Relaxed structures from a DFT study of Mo(CH3NCH2)(N(CH3)2) adsorbed on Mo(321)

They can include metastable forms and reference structures, such as a clean host or a free molecule. Learned potentials proposed many of the starting structures, and made any amorphous part.

A slab (C4H11Mo67N2), relaxed in rev-vdW-DF2 with the first 30 atoms held:
84
Lattice="9.9571 0 0 -1.9914 11.1768 0 0 0 25" pbc="T T F"
Mo 0 0 6
Mo 7.966 1.863 6
Mo 5.974 3.726 6
Mo 3.983 5.588 6
Mo 1.991 7.451 6
Mo 0 9.314 6
Mo 2.987 0.532 6.841
Mo 0.996 2.395 6.841
Mo 8.961 4.258 6.841
Mo 6.97 6.121 6.841
Mo 4.978 7.983 6.841
Mo 2.987 9.846 6.841
Mo 5.974 1.065 7.683
Mo 3.983 2.927 7.683
Mo 1.991 4.79 7.683
Mo 0 6.653 7.683
Mo 7.966 8.516 7.683
Mo 5.974 10.379 7.683
Mo 8.961 1.597 8.525
Mo 6.97 3.46 8.525
Mo 4.978 5.322 8.525
Mo 2.987 7.185 8.525
Mo 0.996 9.048 8.525
Mo -0.996 10.911 8.525
Mo 3.983 0.266 9.366
Mo 1.991 2.129 9.366
Mo 0 3.992 9.366
Mo 7.966 5.854 9.366
Mo 5.974 7.717 9.366
Mo 3.983 9.58 9.366
Mo 6.99 0.783 10.207
Mo 4.995 2.655 10.21
Mo 2.993 4.523 10.174
Mo 1.007 6.383 10.23
Mo -0.975 8.247 10.216
Mo 6.992 10.099 10.22
Mo 4.004 6.891 11.047
Mo 0.035 1.298 11.064
Mo 8.011 3.173 11.07
Mo 5.998 5.043 11.072
Mo 2.036 8.766 11.074
Mo 0.039 10.619 11.07
Mo 3.001 1.838 11.845
Mo 1.033 3.71 11.898
Mo -0.944 5.579 11.901
Mo 7.005 7.412 11.918
Mo 5.008 9.295 11.918
Mo 3.017 11.167 11.918
Mo 3.987 4.257 12.734
Mo 7.999 0.517 12.771
Mo 5.996 2.346 12.75
Mo 2.013 6.126 12.753
Mo 0.034 7.98 12.786
Mo 7.998 9.806 12.778
Mo 1.022 1.08 13.483
Mo 8.978 2.906 13.484
Mo 6.946 4.699 13.548
Mo 2.983 8.56 13.488
Mo 0.987 10.424 13.502
Mo 4.94 6.704 13.617
Mo 1.992 3.467 14.218
Mo -0.038 5.299 14.211
Mo 4.017 1.616 14.297
Mo 7.913 7.095 14.254
Mo 5.934 9.092 14.253
Mo 4.029 10.878 14.291
Mo 5.025 4.132 15.049
H 6.865 1.464 15.625
N 4.871 6.114 15.728
C 5.924 7.119 15.715
H 6.894 6.698 16.129
N 4.967 2.258 16.152
H 2.874 5.8 16.343
H 3.401 7.495 16.425
H 5.638 7.987 16.356
C 6.14 1.446 16.471
C 3.726 6.449 16.594
H 5.846 0.394 16.724
H 3.204 2.948 17.121
C 4.086 2.325 17.334
H 6.698 1.826 17.351
H 3.725 1.319 17.62
H 4 6.317 17.656
H 4.627 2.756 18.198

A slab (C4H11Mo67N2), relaxed in rev-vdW-DF2 with the first 30 atoms held:
84
Lattice="9.9571 0 0 -1.9914 11.1768 0 0 0 25" pbc="T T F"
Mo 0 0 6
Mo 7.966 1.863 6
Mo 5.974 3.726 6
Mo 3.983 5.588 6
Mo 1.991 7.451 6
Mo 0 9.314 6
Mo 2.987 0.532 6.841
Mo 0.996 2.395 6.841
Mo 8.961 4.258 6.841
Mo 6.97 6.121 6.841
Mo 4.978 7.983 6.841
Mo 2.987 9.846 6.841
Mo 5.974 1.065 7.683
Mo 3.983 2.927 7.683
Mo 1.991 4.79 7.683
Mo 0 6.653 7.683
Mo 7.966 8.516 7.683
Mo 5.974 10.379 7.683
Mo 8.961 1.597 8.525
Mo 6.97 3.46 8.525
Mo 4.978 5.322 8.525
Mo 2.987 7.185 8.525
Mo 0.996 9.048 8.525
Mo -0.996 10.911 8.525
Mo 3.983 0.266 9.366
Mo 1.991 2.129 9.366
Mo 0 3.992 9.366
Mo 7.966 5.854 9.366
Mo 5.974 7.717 9.366
Mo 3.983 9.58 9.366
Mo 6.99 0.794 10.219
Mo 4.996 2.645 10.215
Mo 3.004 4.52 10.214
Mo 1.005 6.385 10.175
Mo -0.98 8.247 10.229
Mo 6.989 10.111 10.212
Mo 0.042 1.308 11.072
Mo 8.002 3.17 11.068
Mo 6.015 5.032 11.068
Mo 4.006 6.907 11.075
Mo 2.029 8.755 11.061
Mo 0.051 10.629 11.063
Mo 3.014 1.853 11.927
Mo 1.008 3.727 11.866
Mo -0.962 5.575 11.883
Mo 7.01 7.429 11.887
Mo 5.023 9.282 11.922
Mo 3.031 11.141 11.911
Mo 1.986 6.135 12.735
Mo 0.008 7.987 12.733
Mo 7.993 0.526 12.765
Mo 5.984 2.373 12.792
Mo 4.015 4.21 12.76
Mo 7.978 9.85 12.774
Mo 0.969 1.076 13.455
Mo 9.001 2.968 13.495
Mo 6.975 4.784 13.49
Mo 4.944 6.613 13.528
Mo 0.986 10.431 13.486
Mo 2.952 8.575 13.67
Mo 0.005 5.316 14.249
Mo 7.925 7.146 14.187
Mo 5.984 9.017 14.223
Mo 3.987 10.918 14.241
Mo 3.989 1.548 14.322
Mo 2.064 3.542 14.357
Mo 2.928 5.96 15.019
H 0.453 7.94 15.728
N 2.574 7.912 15.8
N 3.076 2.585 15.957
C 3.382 3.979 16.242
H 4.466 4.188 16.248
H 4.608 7.957 16.443
C 1.27 8.237 16.402
H 1.19 9.331 16.576
H 2.071 0.884 16.682
C 3.612 8.286 16.782
H 3.637 9.388 16.919
C 2.442 1.848 17.058
H 2.901 4.304 17.185
H 1.145 7.72 17.374
H 1.589 2.415 17.473
H 3.405 7.825 17.768
H 3.173 1.665 17.865

A slab (C4H11Mo67N2), relaxed in rev-vdW-DF2 with the first 30 atoms held:
84
Lattice="9.9571 0 0 -1.9914 11.1768 0 0 0 25" pbc="T T F"
Mo 0 0 6
Mo 7.966 1.863 6
Mo 5.974 3.726 6
Mo 3.983 5.588 6
Mo 1.991 7.451 6
Mo 0 9.314 6
Mo 2.987 0.532 6.841
Mo 0.996 2.395 6.841
Mo 8.961 4.258 6.841
Mo 6.97 6.121 6.841
Mo 4.978 7.983 6.841
Mo 2.987 9.846 6.841
Mo 5.974 1.065 7.683
Mo 3.983 2.927 7.683
Mo 1.991 4.79 7.683
Mo 0 6.653 7.683
Mo 7.966 8.516 7.683
Mo 5.974 10.379 7.683
Mo 8.961 1.597 8.525
Mo 6.97 3.46 8.525
Mo 4.978 5.322 8.525
Mo 2.987 7.185 8.525
Mo 0.996 9.048 8.525
Mo -0.996 10.911 8.525
Mo 3.983 0.266 9.366
Mo 1.991 2.129 9.366
Mo 0 3.992 9.366
Mo 7.966 5.854 9.366
Mo 5.974 7.717 9.366
Mo 3.983 9.58 9.366
Mo 6.985 0.791 10.216
Mo 4.987 2.656 10.181
Mo 3.001 4.519 10.23
Mo 1.016 6.385 10.214
Mo -0.974 8.24 10.214
Mo 6.991 10.093 10.213
Mo 0.041 1.309 11.071
Mo 7.985 3.18 11.082
Mo 6.01 5.023 11.064
Mo 4.032 6.904 11.067
Mo 2.035 8.758 11.069
Mo 0.037 10.622 11.066
Mo 3.019 1.848 11.889
Mo 1.034 3.705 11.889
Mo -0.953 5.553 11.925
Mo 7.016 7.409 11.912
Mo 5.011 9.29 11.914
Mo 3.005 11.153 11.866
Mo 3.999 4.272 12.735
Mo 7.991 0.485 12.761
Mo 5.972 2.389 12.754
Mo 2.002 6.125 12.775
Mo 0.035 7.982 12.761
Mo 7.989 9.833 12.765
Mo 0.99 1.056 13.488
Mo 4.962 6.698 13.487
Mo 2.975 8.537 13.487
Mo 1.033 10.414 13.488
Mo 8.918 2.886 13.556
Mo 6.934 4.853 13.673
Mo 3.946 1.611 14.213
Mo 1.943 3.435 14.191
Mo 0.008 5.303 14.227
Mo 7.967 7.199 14.233
Mo 5.964 9.05 14.282
Mo 4.062 10.928 14.359
Mo 6.956 2.272 15.048
H 4.437 4.173 15.727
N 6.558 4.214 15.808
C 5.506 10.407 16.122
H 6.609 10.558 16.064
N 6.76 0.469 16.227
C 5.243 4.524 16.39
H 8.585 4.312 16.465
H 5.126 5.62 16.518
C 7.58 4.631 16.788
H 7.582 5.736 16.901
H 5.236 9.697 16.922
H 5.286 1.468 17.363
H 5.13 4.046 17.385
C 5.956 0.599 17.45
H 3.337 10.881 17.615
H 7.374 4.186 17.782
H 6.613 0.739 18.326

A slab (C4H11Mo67N2), relaxed in rev-vdW-DF2 with the first 30 atoms held:
84
Lattice="9.9571 0 0 -1.9914 11.1768 0 0 0 25" pbc="T T F"
Mo 0 0 6
Mo 7.966 1.863 6
Mo 5.974 3.726 6
Mo 3.983 5.588 6
Mo 1.991 7.451 6
Mo 0 9.314 6
Mo 2.987 0.532 6.841
Mo 0.996 2.395 6.841
Mo 8.961 4.258 6.841
Mo 6.97 6.121 6.841
Mo 4.978 7.983 6.841
Mo 2.987 9.846 6.841
Mo 5.974 1.065 7.683
Mo 3.983 2.927 7.683
Mo 1.991 4.79 7.683
Mo 0 6.653 7.683
Mo 7.966 8.516 7.683
Mo 5.974 10.379 7.683
Mo 8.961 1.597 8.525
Mo 6.97 3.46 8.525
Mo 4.978 5.322 8.525
Mo 2.987 7.185 8.525
Mo 0.996 9.048 8.525
Mo -0.996 10.911 8.525
Mo 3.983 0.266 9.366
Mo 1.991 2.129 9.366
Mo 0 3.992 9.366
Mo 7.966 5.854 9.366
Mo 5.974 7.717 9.366
Mo 3.983 9.58 9.366
Mo 6.989 0.791 10.219
Mo 5.001 2.656 10.219
Mo 3.011 4.515 10.21
Mo 1.016 6.383 10.21
Mo -0.986 8.24 10.185
Mo 6.982 10.11 10.224
Mo 2.03 8.753 11.048
Mo 0.037 1.309 11.062
Mo 8.004 3.172 11.071
Mo 6.023 5.03 11.066
Mo 4.019 6.913 11.073
Mo 0.034 10.621 11.058
Mo 3.022 1.839 11.896
Mo 1.034 3.696 11.905
Mo -0.963 5.59 11.919
Mo 7.011 7.442 11.877
Mo 5.015 9.306 11.906
Mo 3.012 11.137 11.909
Mo 2.052 6.081 12.745
Mo 0.014 8.004 12.749
Mo 7.96 9.832 12.745
Mo 7.966 0.548 12.793
Mo 5.991 2.373 12.77
Mo 4.011 4.242 12.77
Mo 0.957 1.083 13.48
Mo 8.921 2.92 13.488
Mo 6.986 4.812 13.509
Mo 5.063 6.625 13.453
Mo 0.961 10.4 13.513
Mo 2.988 8.471 13.626
Mo 3.951 1.565 14.224
Mo 1.96 3.404 14.236
Mo 0.092 5.357 14.246
Mo 5.931 9.011 14.238
Mo 3.893 10.902 14.248
Mo 7.955 7.232 14.35
Mo 0.781 7.729 15.118
N 2.82 7.892 15.717
C 3.696 9.066 15.776
H -1.166 10.178 15.782
H 4.431 6.526 16.082
N -1.07 8.092 16.146
H 2.786 5.84 16.217
H 4.666 8.779 16.259
C 3.39 6.735 16.423
H 3.253 9.9 16.368
C -1.333 9.467 16.602
H 7.572 9.566 16.943
H 8.781 6.122 16.964
C 8.678 7.172 17.286
H 3.413 6.931 17.511
H -0.672 9.734 17.45
H 7.664 7.308 17.706
H -0.549 7.364 18.096

A slab (C4H11Mo67N2), relaxed in rev-vdW-DF2 with the first 30 atoms held:
84
Lattice="9.9571 0 0 -1.9914 11.1768 0 0 0 25" pbc="T T F"
Mo 0 0 6
Mo 7.966 1.863 6
Mo 5.974 3.726 6
Mo 3.983 5.588 6
Mo 1.991 7.451 6
Mo 0 9.314 6
Mo 2.987 0.532 6.841
Mo 0.996 2.395 6.841
Mo 8.961 4.258 6.841
Mo 6.97 6.121 6.841
Mo 4.978 7.983 6.841
Mo 2.987 9.846 6.841
Mo 5.974 1.065 7.683
Mo 3.983 2.927 7.683
Mo 1.991 4.79 7.683
Mo 0 6.653 7.683
Mo 7.966 8.516 7.683
Mo 5.974 10.379 7.683
Mo 8.961 1.597 8.525
Mo 6.97 3.46 8.525
Mo 4.978 5.322 8.525
Mo 2.987 7.185 8.525
Mo 0.996 9.048 8.525
Mo -0.996 10.911 8.525
Mo 3.983 0.266 9.366
Mo 1.991 2.129 9.366
Mo 0 3.992 9.366
Mo 7.966 5.854 9.366
Mo 5.974 7.717 9.366
Mo 3.983 9.58 9.366
Mo 6.989 0.794 10.213
Mo 4.997 2.656 10.212
Mo 2.994 4.512 10.179
Mo 1.004 6.385 10.22
Mo -0.978 8.246 10.213
Mo 6.99 10.107 10.22
Mo 6.008 5.029 11.046
Mo 0.039 1.308 11.066
Mo 7.995 3.198 11.082
Mo 4.022 6.896 11.06
Mo 2.033 8.762 11.057
Mo 0.039 10.627 11.07
Mo 3.016 1.857 11.907
Mo 1.018 3.716 11.878
Mo -0.988 5.591 11.886
Mo 7.008 7.4 11.922
Mo 5.011 9.285 11.9
Mo 3.032 11.151 11.909
Mo 3.975 4.268 12.739
Mo 1.981 6.111 12.722
Mo 7.992 0.523 12.767
Mo 6.032 2.375 12.77
Mo 0.008 8.013 12.778
Mo 7.972 9.824 12.759
Mo 1 1.092 13.505
Mo 9.014 2.949 13.46
Mo 4.946 6.669 13.518
Mo 2.958 8.535 13.476
Mo 0.957 10.373 13.493
Mo 6.951 4.768 13.651
Mo 4.06 1.613 14.234
Mo 8.001 7.195 14.249
Mo 5.936 9.023 14.213
Mo 3.972 10.862 14.237
Mo 0.03 5.375 14.264
Mo 1.9 3.451 14.354
Mo 4.632 3.998 15.107
H 7.389 2.311 15.703
N 6.627 4.291 15.793
H 1.724 6.062 15.862
C 1.585 4.975 16.058
N 2.833 4.272 16.169
C 7.4 3.182 16.375
H 6.008 6.231 16.425
H 8.451 3.493 16.544
C 6.679 5.417 16.742
H 7.715 5.83 16.797
H 0.929 4.793 16.924
H 3.799 2.744 17.287
C 2.889 3.371 17.337
H 2.024 2.683 17.364
H 6.976 2.874 17.353
H 6.393 5.089 17.761
H 2.918 3.965 18.266
